Relaxed surfaces of MnTiMo6 (R-3m)

Miller indices refer to the conventional cell with roughly a = 8.8 Å, c = 5.4 Å. A slab's termination, or an adsorbate's site, needn't be the most stable one. Unless it was free, the lattice is the bulk crystal's, which may come from another functional.

A (11-20) slab (3 Mn, 18 Mo and 3 Ti atoms, net moment 2.3 μB), relaxed in PBEsol with the first 8 atoms held:
24
Lattice="5.3461 0 0 -1.782 5.0412 0 0 0 25.6144" pbc="T T F"
Mo 0.891 1.26 11.716
Mo 3.564 1.26 11.716
Mo 0 3.781 11.716
Mo 2.673 3.781 11.716
Mn 0 0 13.899
Ti 2.673 0 13.899
Mo -0.891 2.521 13.899
Mo 1.782 2.521 13.899
Mo 3.543 1.263 7.38
Mo 0.022 3.778 7.38
Mo 0.888 1.285 7.459
Mo 2.677 3.757 7.459
Mo 0 0 9.515
Mo 2.673 0 9.516
Ti -0.891 2.521 9.541
Mn 1.782 2.521 9.501
Mo 0.871 1.257 16.08
Mo 3.552 1.267 16.099
Mo 0.012 3.774 16.099
Mo 2.693 3.784 16.08
Mn 1.782 2.521 18.106
Mo 0 0 18.199
Mo 2.673 0 18.203
Ti -0.891 2.521 18.288

A (10-11) slab (3 Mn, 18 Mo and 3 Ti atoms, net moment 2.4 μB), relaxed in PBEsol with the first 8 atoms held:
24
Lattice="5.3469 0 0 -1.7825 5.041 0 0 0 25.6133" pbc="T T F"
Ti 0.891 1.26 11.715
Mo 3.564 1.26 11.715
Mo 0 3.78 11.715
Mo 2.673 3.78 11.715
Mn 1.782 2.52 13.898
Mo 4.455 2.52 13.898
Mo 0.891 5.04 13.898
Mo 3.564 5.04 13.898
Mo 3.585 1.255 7.422
Mo -0.012 3.798 7.422
Ti 2.687 3.8 7.404
Mo 0.882 1.248 7.453
Mo 1.78 2.517 9.526
Mo 4.445 2.526 9.518
Mo 0.899 5.033 9.518
Mn 3.561 5.037 9.523
Mo 0.903 1.278 16.075
Mo 3.574 1.258 16.107
Mo -0.005 3.789 16.107
Ti 2.659 3.76 16.054
Mn 3.555 5.027 18.138
Mo 1.759 2.488 18.226
Mo 4.441 2.525 18.205
Mo 0.9 5.029 18.205

A (10-10) slab (5 Mn, 30 Mo and 5 Ti atoms, net moment 1.7 μB), relaxed in PBEsol with the first 16 atoms held:
40
Lattice="5.3461 0 0 0 8.7315 0 0 0 26.0426" pbc="T T F"
Mo 0 0 11.131
Mo 2.673 0 11.131
Mn 0 4.366 11.131
Ti 2.673 4.366 11.131
Mo 1.782 2.183 12.391
Mo 4.455 2.183 12.391
Mo 1.782 6.549 12.391
Mo 4.455 6.549 12.391
Ti 0.891 0 13.651
Mn 3.564 0 13.651
Mo 0.891 4.366 13.651
Mo 3.564 4.366 13.651
Mo 0 2.183 14.912
Mo 2.673 2.183 14.912
Mo 0 6.549 14.912
Mo 2.673 6.549 14.912
Mo 2.709 2.023 7.524
Mo 0.091 2.209 7.499
Mo 0.091 6.522 7.499
Mo 2.709 6.709 7.524
Mo 1.848 4.366 8.507
Ti 4.544 0 8.594
Mo 4.454 4.366 8.583
Mn 1.838 0 8.659
Mo 0.871 2.217 9.865
Mo 3.548 2.172 9.854
Mo 0.871 6.515 9.865
Mo 3.548 6.559 9.854
Mo 1.819 0 16.153
Mo 4.449 0 16.156
Mn 1.795 4.366 16.209
Ti 4.487 4.366 16.189
Mo 0.875 2.157 17.448
Mo 0.875 6.575 17.448
Mo 3.534 2.203 17.454
Mo 3.534 6.528 17.454
Mn 5.329 0 18.34
Mo 2.535 4.366 18.466
Ti 2.626 0 18.623
Mo 0.021 4.366 18.565

A (21-31) slab (5 Mn, 30 Mo and 5 Ti atoms, net moment 2.9 μB), relaxed in PBEsol with the first 16 atoms held:
40
Lattice="5.3469 0 0 -0.0008 8.7306 0 0 0 26.0422" pbc="T T F"
Mo 1.782 0 11.131
Mo 4.456 0 11.131
Mn 1.782 4.365 11.131
Mo 4.455 4.365 11.131
Mo 0 2.182 12.391
Mo 2.673 2.182 12.391
Mo -0.001 6.548 12.391
Ti 2.673 6.548 12.391
Mo 0.891 -0.001 13.651
Mn 3.564 -0.001 13.651
Mo 0.891 4.365 13.651
Mo 3.564 4.365 13.651
Mo 1.782 2.182 14.911
Ti 4.455 2.182 14.911
Mo 1.781 6.547 14.911
Mo 4.455 6.547 14.911
Mo 4.413 2.043 7.53
Mo 1.783 2.143 7.46
Mo 1.7 6.601 7.517
Ti 4.422 6.717 7.492
Mo 5.32 4.328 8.548
Mo 2.683 4.365 8.572
Mo 2.59 8.729 8.61
Mn 5.276 0.054 8.692
Ti 0.907 2.208 9.868
Mo 3.565 2.195 9.872
Mo 0.904 6.515 9.852
Mo 3.594 6.55 9.87
Mo 2.674 8.72 16.126
Mo 2.643 4.367 16.186
Mn 5.298 4.388 16.215
Mo 5.335 8.72 16.188
Mo 0.911 2.201 17.433
Mo 3.597 2.135 17.479
Ti 0.881 6.525 17.458
Mo 3.561 6.574 17.476
Mn 1.837 0.059 18.463
Mo 1.82 4.304 18.538
Mo 4.553 4.359 18.453
Mo 4.487 0.004 18.554

A (01-12) slab (5 Mn, 30 Mo and 5 Ti atoms, net moment 3.9 μB), relaxed in PBEsol with the first 16 atoms held:
40
Lattice="5.3469 0 0 0 8.7315 0 0 0 26.041" pbc="T T F"
Mo 1.782 2.183 11.13
Mo 4.456 2.183 11.13
Mo 1.782 6.549 11.13
Mo 4.456 6.549 11.13
Ti 0.891 0 12.39
Mo 3.564 0 12.39
Mo 0.891 4.366 12.39
Mn 3.564 4.366 12.39
Mo 0 2.183 13.651
Mo 2.673 2.183 13.651
Mo 0 6.549 13.651
Mo 2.673 6.549 13.651
Mn 1.782 0 14.911
Mo 4.455 0 14.911
Mo 1.782 4.366 14.911
Ti 4.455 4.366 14.911
Mo 1.807 0 7.535
Ti 4.551 0 7.527
Mo 4.522 4.366 7.496
Mn 1.793 4.366 7.612
Mo 0.894 2.163 8.603
Mo 3.588 2.231 8.582
Mo 3.588 6.5 8.582
Mo 0.894 6.569 8.603
Mo 2.668 0 9.85
Mn 5.303 0 9.854
Ti 2.683 4.366 9.911
Mo 5.334 4.366 9.878
Mo 0.912 2.161 16.188
Mo 3.579 2.158 16.189
Mo 0.912 6.571 16.188
Mo 3.579 6.573 16.189
Mo 2.637 4.366 17.419
Mn 5.24 4.366 17.402
Ti 2.664 0 17.483
Mo 5.342 0 17.515
Mo 1.685 2.312 18.55
Mo 4.392 2.253 18.529
Mo 1.685 6.42 18.55
Mo 4.392 6.479 18.529

A (32-51) slab (7 Mn, 42 Mo and 7 Ti atoms, net moment 4.3 μB), relaxed in PBEsol with the first 20 atoms held:
56
Lattice="5.3469 0 0 1.781 13.336 0 0 0 26.2506" pbc="T T F"
Mo 1.782 3.333 11.475
Ti 4.455 3.333 11.475
Mo 2.672 10.001 11.475
Mo 5.346 10.001 11.475
Mo 2.673 5.715 12.3
Mn 5.346 5.715 12.3
Mo 3.563 12.383 12.3
Mo 6.237 12.383 12.3
Mo 2.673 1.428 13.125
Mo 5.346 1.428 13.125
Mo 3.564 8.096 13.125
Ti 6.237 8.096 13.125
Mo 0.891 3.81 13.95
Mo 3.564 3.81 13.95
Mn 1.781 10.478 13.95
Mo 4.454 10.478 13.95
Mo 1.781 6.191 14.775
Mo 4.455 6.191 14.775
Ti 2.672 12.859 14.775
Mo 5.345 12.859 14.775
Mo 5.357 11.424 7.491
Mo 2.655 11.347 7.581
Mo 1.752 0.461 8.235
Mo 4.407 0.432 8.278
Mo 5.267 7.228 8.328
Ti 2.637 7.336 8.282
Mo 5.337 2.834 9
Mo 6.159 9.517 8.993
Mo 2.687 2.804 9.088
Mn 3.484 9.595 9.072
Mo 0.901 5.22 9.79
Mo 3.555 5.2 9.772
Mo 1.776 11.917 9.843
Ti 4.46 11.914 9.847
Mo 0.875 0.97 10.641
Mn 3.558 0.969 10.618
Mo 4.467 7.589 10.639
Mo 1.805 7.619 10.652
Mn 1.733 1.933 15.641
Mo 4.42 1.913 15.618
Mo 2.692 8.572 15.585
Mo 5.359 8.557 15.6
Mo 3.574 10.937 16.429
Mo 6.249 10.92 16.375
Ti 2.678 4.313 16.476
Mo 5.351 4.334 16.465
Mn 3.586 6.73 17.063
Mo 0.936 6.676 17.201
Mo 2.7 0.01 17.253
Mo 1.812 13.279 17.308
Mo 0.993 2.331 17.826
Mo 3.606 2.289 17.931
Mo 1.791 9.06 18.003
Ti 4.454 8.961 18.056
Mo 2.682 11.356 18.737
Mn 5.365 11.387 18.667

A (41-50) slab (7 Mn, 42 Mo and 7 Ti atoms, net moment 4.2 μB), relaxed in PBEsol with the first 20 atoms held:
56
Lattice="5.3461 0 0 -1.782 13.3377 0 0 0 26.2507" pbc="T T F"
Mo 0 2.858 11.475
Mo 2.673 2.858 11.475
Ti -0.891 9.527 11.475
Mn 1.782 9.527 11.475
Mo 1.782 5.24 12.3
Mo 4.455 5.24 12.3
Mo 0.891 11.909 12.3
Mo 3.564 11.909 12.3
Mn 1.782 0.953 13.125
Ti 4.455 0.953 13.125
Mo 0.891 7.622 13.125
Mo 3.564 7.622 13.125
Mo 0.891 3.334 13.95
Mo 3.564 3.334 13.95
Mo 0 10.003 13.95
Mo 2.673 10.003 13.95
Mn 0 5.716 14.775
Ti 2.673 5.716 14.775
Mo -0.891 12.385 14.775
Mo 1.782 12.385 14.775
Mo -0.056 4.35 7.505
Mo 2.768 4.362 7.602
Ti 2.72 0.008 8.247
Mo 1.853 6.682 8.237
Mo -0.824 6.658 8.267
Mn 0.017 0.061 8.518
Mo 1.808 2.396 8.979
Mo 4.462 2.353 8.985
Mo 3.574 9.053 9.01
Mo 0.925 9.05 9.109
Ti 0.864 4.751 9.832
Mn 3.549 4.771 9.803
Mo 0.015 11.396 9.801
Mo 2.678 11.408 9.807
Mo 0.016 7.16 10.643
Mo 2.697 7.155 10.646
Mo 0.891 0.472 10.665
Mo 3.528 0.47 10.665
Mo -0.02 1.419 15.613
Mo 2.653 1.413 15.591
Mo -0.877 8.09 15.613
Mo 1.794 8.12 15.612
Mo 1.792 3.803 16.431
Mo 4.478 3.835 16.41
Mn 3.498 10.496 16.371
Ti 0.82 10.513 16.451
Mo 2.675 12.756 17.179
Mo -0.028 12.874 17.206
Mo 0.87 6.214 17.263
Mo 3.484 6.211 17.347
Mn 3.532 1.927 17.914
Mo -0.098 8.546 17.927
Mo 2.627 8.705 17.872
Ti 0.839 1.856 18.071
Mo 2.622 4.21 18.734
Mo -0.049 4.287 18.718

A (13-41) slab (6 Mn, 36 Mo and 6 Ti atoms, net moment 3.9 μB), relaxed in PBEsol with the first 16 atoms held:
48
Lattice="6.1738 0 0 -3.0856 9.7613 0 0 0 25.4382" pbc="T T F"
Mo 0 1.953 11.255
Mn 3.087 1.953 11.255
Mo -1.543 6.833 11.255
Mo 1.544 6.833 11.255
Mo 1.543 0 12.231
Ti 4.63 0 12.231
Mo 0 4.881 12.231
Mo 3.087 4.881 12.231
Mo 1.543 2.929 13.207
Mo 4.63 2.929 13.207
Mo 0.001 7.81 13.207
Mn 3.088 7.81 13.207
Mo 0 0.977 14.183
Mo 3.087 0.977 14.183
Ti -1.543 5.857 14.183
Mo 1.544 5.857 14.183
Mn 0.011 0.046 7.466
Mo 3.2 0.057 7.519
Mo 4.617 4.775 7.526
Mo 1.452 4.932 7.568
Mo -0.022 2.991 8.288
Mo 3.058 3.02 8.253
Ti -1.471 7.745 8.284
Mo 1.499 7.86 8.356
Mo 1.575 0.999 9.3
Mo 4.613 1.024 9.319
Mn 0.019 5.853 9.31
Mo 3.085 5.866 9.284
Mo 3.09 8.784 10.236
Ti 1.544 3.907 10.291
Mo 4.617 3.895 10.299
Mo -0.008 8.769 10.279
Mn 0.01 3.907 15.148
Mo -1.559 8.779 15.135
Mo 3.1 3.905 15.16
Mo 1.549 8.779 15.152
Ti 1.552 1.941 16.127
Mo 4.62 1.94 16.163
Mo -0.002 6.815 16.179
Mo 3.073 6.831 16.18
Mn 0.009 9.641 16.998
Mo 0.013 0.01 17.131
Mo 1.533 4.803 17.096
Mo 4.623 4.829 17.122
Mo 3.114 2.932 17.932
Mo -0.019 3.068 17.895
Mo -1.48 8.028 17.895
Ti 1.491 7.974 17.987

A (12-32) slab (6 Mn, 36 Mo and 6 Ti atoms, net moment 3.7 μB), relaxed in PBEsol with the first 16 atoms held:
48
Lattice="6.1738 0 0 3.0862 9.762 0 0 0 25.4375" pbc="T T F"
Mo 1.543 1.952 11.255
Mo 4.63 1.952 11.255
Mo 3.087 6.833 11.255
Mo 6.173 6.833 11.255
Mn 0 0 12.231
Mo 3.087 0 12.231
Mo 1.543 4.881 12.231
Ti 4.63 4.881 12.231
Mo 3.087 2.929 13.207
Mo 6.173 2.929 13.207
Mo 4.63 7.809 13.207
Mo 7.717 7.809 13.207
Ti 1.543 0.976 14.183
Mo 4.63 0.976 14.183
Mo 3.086 5.857 14.183
Mn 6.173 5.857 14.183
Mo 6.182 5.252 7.507
Mo 4.697 9.476 7.51
Mo 7.682 9.61 7.533
Mo 3.151 4.801 7.557
Mo 3.07 7.804 8.245
Ti 1.569 2.969 8.289
Mo 4.618 2.99 8.353
Mn 6.174 7.917 8.384
Mo 3.091 0.976 9.268
Mo 6.171 0.968 9.252
Mo 7.726 5.838 9.312
Mo 4.637 5.86 9.309
Mo 6.174 3.894 10.244
Mn 3.071 3.856 10.282
Mo 4.599 8.781 10.31
Ti 7.723 8.791 10.304
Mo 1.538 3.919 15.142
Mo 6.177 8.782 15.144
Mo 4.642 3.908 15.164
Mo 3.1 8.776 15.185
Ti 7.685 6.792 16.115
Mn 3.098 1.938 16.154
Mo 6.158 1.929 16.155
Mo 4.661 6.802 16.155
Mo 1.594 0.003 17.106
Mo 3.097 4.815 17.116
Mo 6.179 4.82 17.128
Mo 7.68 9.729 17.069
Mo 1.594 2.965 17.852
Mo 6.104 7.902 17.943
Ti 4.577 2.848 17.954
Mn 3.094 7.827 17.975
